Relaxed surfaces of Bi2UO6 (P21/c)

Miller indices refer to the conventional cell with roughly a = 8.9 Å, b = 5.6 Å, c = 5.6 Å, beta = 105.8°. A slab's termination, or an adsorbate's site, needn't be the most stable one. Unless it was free, the lattice is the bulk crystal's, which may come from another functional.

A (111) slab (16 Bi, 48 O and 8 U atoms), relaxed in r2SCAN:
72
Lattice="7.9166 0 0 -2.1209 10.3676 0 0 0 28.0083" pbc="T T F"
O 3.58 3.342 7.718
O 3.111 0.47 8.032
O 6.179 1.917 8.284
O 6.065 7.84 8.448
O 1.822 7.898 8.465
O 0.254 0.171 8.777
U 0.076 2.134 9.002
U 3.986 2.053 8.974
Bi 4.336 8.91 9
Bi 0.132 9.084 9.12
O -0.173 4.066 9.16
Bi 1.882 5.933 9.241
Bi 5.976 5.739 9.304
O 1.889 2.366 9.8
O 3.905 6.792 9.921
O -0.051 6.655 10.03
O 4.631 3.569 10.314
O 4.47 0.677 10.42
O 5.029 9.028 11.032
O 7.383 1.696 11.069
O 5.893 5.701 11.533
O 1.932 5.757 11.522
O -0.169 10.19 11.593
O 2.081 8.514 11.84
Bi 3.829 6.787 12.151
U 7.872 0.093 12.318
Bi 5.602 3.582 12.275
Bi 0.013 6.672 12.306
U 1.821 10.348 12.416
Bi 1.951 3.514 12.632
O 3.638 1.837 12.994
O 5.934 0.249 13.133
O 3.849 4.64 13.06
O -0.061 4.622 13.163
O 0.585 1.448 13.618
O -1.67 8.864 13.617
O 1.249 6.709 14.39
O 1.383 9.66 14.391
O 1.895 3.535 14.846
O 5.901 3.517 14.948
O 3.817 7.907 14.875
O 6.112 6.319 15.014
Bi -0.117 4.642 15.376
U 5.809 8.177 15.593
Bi 1.821 1.485 15.702
Bi 4.148 4.575 15.733
U 1.878 8.064 15.691
Bi 5.922 1.37 15.857
O 5.548 10.011 16.168
O -0.118 8.334 16.415
O -0.098 2.4 16.486
O 3.857 2.456 16.475
O 2.367 6.461 16.939
O 2.6 9.497 16.976
O 5.28 7.48 17.588
O 5.119 4.588 17.694
O 1.885 1.502 17.978
O 5.846 1.365 18.087
O -0.056 5.79 18.208
Bi 3.774 2.418 18.704
Bi -0.049 2.224 18.767
O 2.007 4.091 18.848
Bi -0.419 9.441 18.888
U 1.757 6.023 19.006
U 5.765 6.104 19.034
Bi 3.293 9.615 19.008
O 1.58 7.986 19.231
O 0.012 0.259 19.543
O 3.685 0.317 19.56
O 3.572 6.24 19.724
O -1.277 7.687 19.977
O 6.17 4.815 20.291

A (111) slab (16 Bi, 48 O and 8 U atoms), relaxed in r2SCAN:
72
Lattice="7.9166 0 0 -2.1209 10.3676 0 0 0 29.0985" pbc="T T F"
O 3.525 0.8 8.695
O 1.846 3.089 8.769
O 5.858 8.01 9.112
O 0.17 0.565 9.3
O 5.848 2.562 9.264
O 1.896 8.096 9.324
Bi 3.969 9.032 9.633
U 3.761 2.301 9.746
Bi -0.113 9.109 9.737
U 0.145 2.405 9.822
Bi 1.851 6.009 9.926
Bi 5.889 5.954 9.921
O -0.025 4.206 10.507
O 3.891 6.876 10.478
O -0.122 6.958 10.527
O 3.964 3.859 10.871
O 2.01 1.959 11.028
O 4.537 0.56 11.195
O 4.798 9.105 11.651
O 7.302 1.723 11.777
O -0.3 9.688 11.928
O 5.861 5.837 12.093
O 1.922 5.865 12.12
O 2.109 8.513 12.653
U 7.892 0.037 12.835
Bi 3.828 6.889 12.823
Bi -0.028 6.754 12.908
U 3.95 0.042 12.995
Bi 5.808 3.701 13.016
Bi 2.074 3.448 13.072
O 3.751 1.975 13.507
O -0.186 4.653 13.724
O 6.078 0.339 13.817
O 3.908 4.745 13.808
O 1.006 1.313 13.971
O -1.698 8.643 14.147
O 1.411 9.881 14.951
O 0.828 6.844 15.127
O 5.843 3.412 15.29
O 3.672 7.818 15.282
O 2.019 3.504 15.375
O 5.999 6.181 15.592
Bi -0.24 4.709 16.026
Bi 3.942 4.455 16.083
U 5.801 8.115 16.103
Bi 1.862 1.403 16.19
Bi 5.923 1.268 16.276
U 1.858 8.12 16.263
O 5.521 10.011 16.445
O -0.088 2.291 16.979
O 3.89 2.32 17.005
O 0.013 8.836 17.17
O 2.448 6.434 17.321
O 2.831 9.42 17.448
O 5.213 7.597 17.903
O -0.176 6.198 18.07
O 5.786 4.298 18.228
O 1.956 1.199 18.572
O 5.859 1.281 18.62
O 1.859 3.951 18.591
Bi -0.017 2.148 19.173
Bi 3.862 2.203 19.178
U 1.689 5.752 19.277
U 5.99 5.856 19.353
Bi -0.174 9.416 19.361
Bi 3.661 9.493 19.465
O 7.855 0.061 19.775
O 3.902 5.595 19.835
O 1.664 7.591 19.799
O 3.893 0.147 19.987
O -0.012 5.068 20.329
O 6.225 7.357 20.403

A (21-1) slab (16 Bi, 48 O and 8 U atoms), relaxed in r2SCAN:
72
Lattice="7.9166 0 0 1.8269 10.5345 0 0 0 28.3172" pbc="T T F"
O 0.908 2.803 7.852
O 3.641 7.026 8.486
O 5.936 2.409 8.624
O 2.038 10.511 8.556
O 7.835 6.85 8.719
O 3.661 3.968 8.894
U 8.015 1.982 9.265
U 4.05 2.191 9.335
Bi 5.284 6.021 9.325
Bi 3.631 9.183 9.299
Bi 7.75 8.903 9.375
Bi 1.682 5.95 9.455
O 4.4 0.384 9.719
O 2.134 1.688 10.113
O 5.787 7.977 10.131
O 1.891 8.133 10.139
O 7.989 3.893 10.531
O 7.405 1.139 10.909
O 3.866 5.808 11.026
O 4.672 2.89 11.373
O 8.814 6.205 11.624
O 7.78 9.094 11.61
O 3.678 9.403 11.571
Bi 1.768 8.292 12.407
Bi 5.812 8.352 12.431
Bi 1.935 0.862 12.541
U 8.086 4.513 12.48
O 6.102 5.287 12.481
O 2.169 3.773 12.616
U 4.14 4.52 12.599
Bi 6.125 1.073 12.745
O 5.684 10.409 13.139
O 7.447 2.79 13.32
O 1.84 10.409 13.38
O 3.564 6.121 13.899
O 4.469 3.329 14.163
O 7.389 8.101 14.154
O 8.293 5.309 14.418
O 2.101 1.022 14.937
O 4.41 8.641 14.997
O 6.173 1.021 15.179
Bi 5.732 10.358 15.573
U 7.717 6.911 15.718
O 1.772 7.658 15.701
Bi 0.179 0.034 15.776
O 5.755 6.143 15.836
U 3.771 6.918 15.837
Bi 2.173 3.138 15.91
Bi 6.045 3.079 15.886
O 8.18 2.027 16.746
O 4.077 2.336 16.707
O 3.043 5.226 16.693
O 7.185 8.54 16.944
O 7.991 5.623 17.291
O 4.453 10.292 17.408
O 3.868 7.537 17.786
O 2.05 3.297 18.178
O 6.07 3.454 18.186
O 1.807 9.743 18.204
O 5.63 0.512 18.598
Bi 4.107 2.528 18.942
Bi 2.259 5.481 18.862
Bi 8.226 2.248 19.018
Bi 6.574 5.41 18.993
U 7.807 9.24 18.982
U 3.842 9.449 19.052
O 8.196 7.463 19.423
O 4.022 4.581 19.598
O 5.921 9.022 19.694
O 1.903 0.919 19.761
O 8.216 4.404 19.832
O 3.032 8.628 20.465

A (101) slab (12 Bi, 36 O and 6 U atoms), relaxed in r2SCAN:
54
Lattice="5.5954 0 0 0 11.8776 0 0 0 28.867" pbc="T T F"
O 5.009 10.39 8.376
O 4.284 1.285 8.834
U 0.036 0.015 9.264
O 4.465 5.901 9.54
Bi 0.085 7.772 9.468
O 1.444 6.014 9.62
Bi 0.232 4.155 9.654
O 1.854 10.636 9.768
O 0.928 1.495 10.256
O 3.752 8.311 10.389
Bi 2.989 5.909 11.145
O 4.547 11.228 11.069
O 4.497 3.87 11.345
O 1.712 3.951 11.314
U 2.895 9.927 11.324
O 1.03 8.463 11.396
Bi 2.743 1.951 11.522
O 2.108 11.481 12.431
O 5.062 6.394 12.493
O 3.845 9.216 12.971
O 1.336 2.028 13.222
Bi 5.582 3.841 13.235
U 0.1 7.947 13.367
Bi 0.24 0.123 13.515
O 4.223 2.11 13.519
O 1.892 6.775 13.762
O 0.825 9.511 14.225
O 3.623 4.587 14.642
O 4.69 7.323 15.105
O 1.425 0.11 15.348
Bi 3.038 2.097 15.351
U 2.897 6.151 15.5
O 4.133 0.193 15.645
Bi 2.784 10.257 15.632
O 1.047 4.882 15.896
O 4.905 2.617 16.436
O 2.264 7.704 16.374
Bi 5.541 0.27 17.345
U 0.098 4.171 17.543
O 3.827 5.635 17.471
O 1.7 10.228 17.522
O 4.51 10.147 17.553
Bi 0.192 8.189 17.722
O 1.749 2.87 17.798
O 0.954 5.787 18.478
O 3.726 0.725 18.611
O 4.651 3.462 19.099
O 4.241 8.084 19.247
Bi 3.029 9.943 19.213
O 1.667 8.197 19.327
Bi 2.883 6.326 19.399
U 2.834 2.205 19.603
O 1.486 0.936 20.033
O 2.211 3.708 20.491
